Relaxed surfaces of Hf5Sn4 (P63/mcm)

Miller indices refer to the conventional cell with roughly a = 8.7 Å, c = 5.9 Å. A slab's termination, or an adsorbate's site, needn't be the most stable one. Unless it was free, the lattice is the bulk crystal's, which may come from another functional.

A (11-22) slab (40 Hf and 32 Sn atoms), relaxed in r2SCAN with the first 36 atoms held:
72
Lattice="10.5286 0 0 0 15.1238 0 0 0 23.6584" pbc="T T F"
Sn 3.293 7.562 9.939
Hf 8.354 5.433 10.077
Hf 8.354 9.691 10.077
Sn 2.706 2.929 10.335
Sn 2.706 12.195 10.335
Hf 7.791 0 10.456
Sn 4.931 0 10.609
Hf 10.195 2.521 10.609
Hf 4.931 5.041 10.609
Sn 10.195 7.562 10.609
Hf 4.931 10.083 10.609
Hf 10.195 12.603 10.609
Hf 2.07 0 10.763
Sn 7.155 2.929 10.884
Sn 7.155 12.195 10.884
Hf 1.507 5.433 11.142
Hf 1.507 9.691 11.142
Sn 6.568 7.562 11.28
Sn 10.201 0 12.379
Hf 4.733 2.129 12.516
Hf 4.733 12.995 12.516
Sn 9.614 4.633 12.774
Sn 9.614 10.491 12.774
Hf 4.17 7.562 12.895
Sn 6.574 0 13.049
Hf 1.31 2.521 13.049
Hf 6.574 5.041 13.049
Sn 1.31 7.562 13.049
Hf 6.574 10.083 13.049
Hf 1.31 12.603 13.049
Hf 8.978 7.562 13.203
Sn 3.534 4.633 13.324
Sn 3.534 10.491 13.324
Hf 8.415 2.129 13.582
Hf 8.415 12.995 13.582
Sn 2.947 0 13.719
Sn 3.593 0 7.468
Sn 6.855 0 7.505
Sn 8.628 7.562 7.556
Sn 6.235 4.763 7.784
Sn 6.235 10.361 7.784
Hf 1.557 1.941 7.961
Hf 1.557 13.183 7.961
Hf 0.961 7.562 8.186
Hf 8.306 2.519 8.275
Sn 0.188 4.587 8.284
Hf 3.207 5.053 8.261
Hf 3.207 10.071 8.261
Sn 0.188 10.537 8.284
Hf 8.306 12.605 8.275
Hf 5.854 7.562 8.458
Sn 10.084 0 8.612
Hf 5.078 2.232 8.791
Hf 5.078 12.892 8.791
Hf 1.163 5.33 14.868
Hf 1.163 9.794 14.868
Sn 6.685 7.562 15.046
Hf 0.386 0 15.201
Hf 3.033 2.509 15.398
Sn 6.052 2.975 15.374
Hf 8.463 5.043 15.384
Hf 8.463 10.081 15.384
Sn 6.052 12.149 15.374
Hf 3.033 12.615 15.398
Hf 5.279 0 15.473
Hf 4.684 5.621 15.698
Hf 4.684 9.503 15.698
Sn 0.005 2.799 15.875
Sn 0.005 12.325 15.875
Sn 8.141 0 16.102
Sn 2.647 7.562 16.19
Sn 9.914 7.562 16.154

A (11-22) slab (40 Hf and 32 Sn atoms), relaxed in r2SCAN with the first 36 atoms held:
72
Lattice="10.5286 0 0 0 15.1238 0 0 0 23.6584" pbc="T T F"
Sn 3.593 0 6.218
Sn 6.855 0 6.255
Sn 8.628 7.562 6.306
Sn 6.235 4.763 6.534
Sn 6.235 10.361 6.534
Hf 1.557 1.941 6.711
Hf 1.557 13.183 6.711
Hf 0.961 7.562 6.936
Hf 8.306 2.519 7.025
Sn 0.188 4.587 7.034
Hf 3.207 5.053 7.011
Hf 3.207 10.071 7.011
Sn 0.188 10.537 7.034
Hf 8.306 12.605 7.025
Hf 5.854 7.562 7.208
Sn 10.084 0 7.362
Hf 5.078 2.232 7.541
Hf 5.078 12.892 7.541
Sn 3.293 7.562 8.689
Hf 8.354 5.433 8.827
Hf 8.354 9.691 8.827
Sn 2.706 2.929 9.085
Sn 2.706 12.195 9.085
Hf 7.791 0 9.206
Sn 4.931 0 9.359
Hf 10.195 2.521 9.359
Hf 4.931 5.041 9.359
Sn 10.195 7.562 9.359
Hf 4.931 10.083 9.359
Hf 10.195 12.603 9.359
Hf 2.07 0 9.513
Sn 7.155 2.929 9.634
Sn 7.155 12.195 9.634
Hf 1.507 5.433 9.892
Hf 1.507 9.691 9.892
Sn 6.568 7.562 10.03
Sn 10.143 0 11.069
Hf 4.738 2.126 11.307
Hf 4.738 12.998 11.307
Sn 9.63 4.584 11.458
Sn 9.63 10.54 11.458
Sn 6.632 0 11.795
Hf 1.345 2.497 11.755
Hf 6.605 5.066 11.839
Hf 6.605 10.058 11.839
Hf 1.345 12.627 11.755
Sn 3.537 4.64 11.928
Sn 1.3 7.562 11.864
Hf 4.148 7.562 11.87
Hf 8.959 7.562 11.919
Sn 3.537 10.484 11.928
Hf 8.455 2.067 12.475
Hf 8.455 13.057 12.475
Sn 2.911 0 12.575
Hf 1.237 5.286 13.587
Hf 1.237 9.838 13.587
Hf 0.315 0 13.929
Sn 6.699 7.562 13.857
Hf 3.065 2.589 14.115
Sn 6.073 2.983 14.136
Hf 8.517 5.021 14.108
Hf 8.517 10.103 14.108
Sn 6.073 12.141 14.136
Hf 3.065 12.535 14.115
Hf 5.338 0 14.202
Hf 4.636 5.592 14.4
Hf 4.636 9.531 14.4
Sn 0.054 2.801 14.622
Sn 0.054 12.322 14.622
Sn 9.986 7.562 14.833
Sn 8.147 0 14.969
Sn 2.643 7.562 14.963

A (11-22) slab with H added as an adsorbate (1 H, 40 Hf and 32 Sn atoms), relaxed in r2SCAN with the first 36 atoms held:
73
Lattice="10.5286 0 0 0 15.1238 0 0 0 23.6584" pbc="T T F"
Sn 3.593 0 6.218
Sn 6.855 0 6.255
Sn 8.628 7.562 6.306
Sn 6.235 4.763 6.534
Sn 6.235 10.361 6.534
Hf 1.557 1.941 6.711
Hf 1.557 13.183 6.711
Hf 0.961 7.562 6.936
Hf 8.306 2.519 7.025
Sn 0.188 4.587 7.034
Hf 3.207 5.053 7.011
Hf 3.207 10.071 7.011
Sn 0.188 10.537 7.034
Hf 8.306 12.605 7.025
Hf 5.854 7.562 7.208
Sn 10.084 0 7.362
Hf 5.078 2.232 7.541
Hf 5.078 12.892 7.541
Sn 3.293 7.562 8.689
Hf 8.354 5.433 8.827
Hf 8.354 9.691 8.827
Sn 2.706 2.929 9.085
Sn 2.706 12.195 9.085
Hf 7.791 0 9.206
Sn 4.931 0 9.359
Hf 10.195 2.521 9.359
Hf 4.931 5.041 9.359
Sn 10.195 7.562 9.359
Hf 4.931 10.083 9.359
Hf 10.195 12.603 9.359
Hf 2.07 0 9.513
Sn 7.155 2.929 9.634
Sn 7.155 12.195 9.634
Hf 1.507 5.433 9.892
Hf 1.507 9.691 9.892
Sn 6.568 7.562 10.03
Sn 10.143 0 11.067
Hf 4.74 2.105 11.315
Hf 4.737 12.994 11.303
Sn 9.641 4.583 11.47
Sn 9.626 10.538 11.454
Hf 1.343 2.491 11.764
Hf 6.615 5.069 11.838
Hf 6.604 10.056 11.84
Hf 1.345 12.621 11.753
Sn 6.635 15.108 11.795
Sn 3.542 4.628 11.89
Sn 1.302 7.553 11.876
Hf 4.151 7.558 11.879
Hf 8.954 7.564 11.913
Sn 3.536 10.481 11.928
Hf 8.44 2.065 12.461
Hf 8.467 13.055 12.476
Sn 2.911 15.107 12.565
Hf 1.279 5.274 13.631
Hf 1.225 9.847 13.576
Hf 0.323 0.002 13.924
Sn 6.705 7.558 13.859
Hf 3.053 2.567 14.116
Sn 6.06 2.996 14.13
Hf 8.522 5.016 14.116
Hf 8.512 10.116 14.104
Sn 6.079 12.157 14.14
Hf 3.072 12.53 14.111
Hf 5.337 0.032 14.198
Hf 4.584 5.597 14.393
Hf 4.66 9.539 14.394
Sn 0.016 2.784 14.614
Sn 0.062 12.327 14.624
H 2.885 4.477 14.805
Sn 9.982 7.562 14.831
Sn 8.149 0.01 14.969
Sn 2.636 7.622 14.961

A (11-22) slab with H added as an adsorbate (1 H, 40 Hf and 32 Sn atoms), relaxed in r2SCAN with the first 36 atoms held:
73
Lattice="10.5286 0 0 0 15.1238 0 0 0 23.6584" pbc="T T F"
Sn 3.593 0 6.218
Sn 6.855 0 6.255
Sn 8.628 7.562 6.306
Sn 6.235 4.763 6.534
Sn 6.235 10.361 6.534
Hf 1.557 1.941 6.711
Hf 1.557 13.183 6.711
Hf 0.961 7.562 6.936
Hf 8.306 2.519 7.025
Sn 0.188 4.587 7.034
Hf 3.207 5.053 7.011
Hf 3.207 10.071 7.011
Sn 0.188 10.537 7.034
Hf 8.306 12.605 7.025
Hf 5.854 7.562 7.208
Sn 10.084 0 7.362
Hf 5.078 2.232 7.541
Hf 5.078 12.892 7.541
Sn 3.293 7.562 8.689
Hf 8.354 5.433 8.827
Hf 8.354 9.691 8.827
Sn 2.706 2.929 9.085
Sn 2.706 12.195 9.085
Hf 7.791 0 9.206
Sn 4.931 0 9.359
Hf 10.195 2.521 9.359
Hf 4.931 5.041 9.359
Sn 10.195 7.562 9.359
Hf 4.931 10.083 9.359
Hf 10.195 12.603 9.359
Hf 2.07 0 9.513
Sn 7.155 2.929 9.634
Sn 7.155 12.195 9.634
Hf 1.507 5.433 9.892
Hf 1.507 9.691 9.892
Sn 6.568 7.562 10.03
Sn 10.143 15.119 11.059
Hf 4.742 2.107 11.348
Hf 4.741 12.991 11.299
Sn 9.637 4.582 11.458
Sn 9.623 10.531 11.457
Hf 1.343 2.494 11.754
Hf 6.619 5.091 11.825
Hf 6.604 10.064 11.837
Hf 1.335 12.609 11.753
Sn 6.622 15.113 11.821
Sn 3.534 4.629 11.946
Sn 1.309 7.563 11.856
Hf 4.156 7.558 11.871
Hf 8.966 7.553 11.92
Sn 3.536 10.476 11.915
Hf 8.474 2.053 12.46
Hf 8.466 13.059 12.471
Sn 2.862 15.097 12.538
Hf 1.225 5.318 13.601
Hf 1.242 9.831 13.58
Sn 6.713 7.583 13.858
Hf 0.253 15.119 13.928
Sn 6.134 3.055 14.103
Hf 8.542 5.044 14.102
Hf 8.508 10.123 14.113
Sn 6.063 12.182 14.139
Hf 3.047 12.493 14.104
Hf 5.26 0.122 14.242
Hf 3.151 2.533 14.158
Hf 4.648 5.622 14.391
Hf 4.64 9.557 14.396
Sn 0.103 2.811 14.616
Sn 0.051 12.312 14.618
Sn 9.977 7.584 14.849
Sn 8.088 0.011 14.96
Sn 2.651 7.576 14.971
H 3.916 1.067 15.311

A (11-22) slab with H added as an adsorbate (1 H, 40 Hf and 32 Sn atoms), relaxed in r2SCAN with the first 36 atoms held:
73
Lattice="10.5286 0 0 0 15.1238 0 0 0 23.6584" pbc="T T F"
Sn 3.593 0 6.218
Sn 6.855 0 6.255
Sn 8.628 7.562 6.306
Sn 6.235 4.763 6.534
Sn 6.235 10.361 6.534
Hf 1.557 1.941 6.711
Hf 1.557 13.183 6.711
Hf 0.961 7.562 6.936
Hf 8.306 2.519 7.025
Sn 0.188 4.587 7.034
Hf 3.207 5.053 7.011
Hf 3.207 10.071 7.011
Sn 0.188 10.537 7.034
Hf 8.306 12.605 7.025
Hf 5.854 7.562 7.208
Sn 10.084 0 7.362
Hf 5.078 2.232 7.541
Hf 5.078 12.892 7.541
Sn 3.293 7.562 8.689
Hf 8.354 5.433 8.827
Hf 8.354 9.691 8.827
Sn 2.706 2.929 9.085
Sn 2.706 12.195 9.085
Hf 7.791 0 9.206
Sn 4.931 0 9.359
Hf 10.195 2.521 9.359
Hf 4.931 5.041 9.359
Sn 10.195 7.562 9.359
Hf 4.931 10.083 9.359
Hf 10.195 12.603 9.359
Hf 2.07 0 9.513
Sn 7.155 2.929 9.634
Sn 7.155 12.195 9.634
Hf 1.507 5.433 9.892
Hf 1.507 9.691 9.892
Sn 6.568 7.562 10.03
Sn 10.142 0 11.053
Hf 4.751 2.127 11.318
Hf 4.751 12.997 11.318
Sn 9.628 4.581 11.46
Sn 9.628 10.543 11.46
Sn 6.629 0 11.785
Hf 1.338 2.497 11.763
Hf 6.607 5.068 11.838
Hf 6.607 10.056 11.838
Hf 1.338 12.627 11.763
Sn 3.532 4.625 11.944
Sn 1.301 7.562 11.863
Hf 4.15 7.562 11.882
Hf 8.956 7.562 11.917
Sn 3.532 10.499 11.944
Sn 2.88 0 12.437
Hf 8.469 2.048 12.474
Hf 8.469 13.075 12.474
Hf 1.237 5.291 13.594
Hf 1.237 9.833 13.594
Hf 0.289 0 13.911
Sn 6.708 7.562 13.866
Hf 3.084 2.489 14.133
Sn 6.087 2.98 14.132
Hf 8.519 5.011 14.107
Hf 8.519 10.113 14.107
Sn 6.087 12.144 14.132
Hf 3.084 12.635 14.133
Hf 5.306 0 14.197
Hf 4.644 5.582 14.4
Hf 4.644 9.541 14.4
Sn 0.071 2.8 14.621
Sn 0.071 12.324 14.621
Sn 9.975 7.562 14.836
Sn 8.134 0 14.98
Sn 2.656 7.562 14.962
H 3.635 0 15.24
